Relaxed surfaces of Y5P4S (I4/m)

Miller indices refer to the conventional cell with roughly a = 8.9 Å, c = 5.7 Å. A slab's termination, or an adsorbate's site, needn't be the most stable one. Unless it was free, the lattice is the bulk crystal's, which may come from another functional.

A (001) slab (16 P, 4 S and 20 Y atoms), relaxed in r2SCAN+rVV10:
40
Lattice="8.9132 0 0 0 8.9132 0 0 0 23.7446" pbc="T T F"
P 6.243 0.903 7.573
P 0.903 2.67 7.573
S 4.457 4.457 7.622
P 8.01 6.243 7.573
P 2.67 8.01 7.573
Y 0 0 7.733
Y 3.553 1.747 7.765
Y 7.166 3.553 7.765
Y 1.747 5.36 7.765
Y 5.36 7.166 7.765
S 0 0 10.458
Y 6.21 0.903 10.458
P 3.556 1.793 10.478
Y 0.903 2.703 10.458
P 7.12 3.556 10.478
Y 4.457 4.457 10.469
P 1.793 5.357 10.478
Y 8.01 6.21 10.458
P 5.357 7.12 10.478
Y 2.703 8.01 10.458
Y 0 0 13.275
P 6.249 0.9 13.267
Y 3.553 1.754 13.287
P 0.9 2.664 13.267
Y 7.159 3.553 13.287
S 4.457 4.457 13.286
Y 1.754 5.36 13.287
P 8.013 6.249 13.267
Y 5.36 7.159 13.287
P 2.664 8.013 13.267
Y 6.203 0.904 15.98
Y 0.904 2.71 15.98
Y 4.457 4.457 16.012
Y 8.009 6.203 15.98
Y 2.71 8.009 15.98
S 0 0 16.122
P 3.554 1.787 16.171
P 7.127 3.554 16.171
P 1.787 5.36 16.171
P 5.36 7.127 16.171
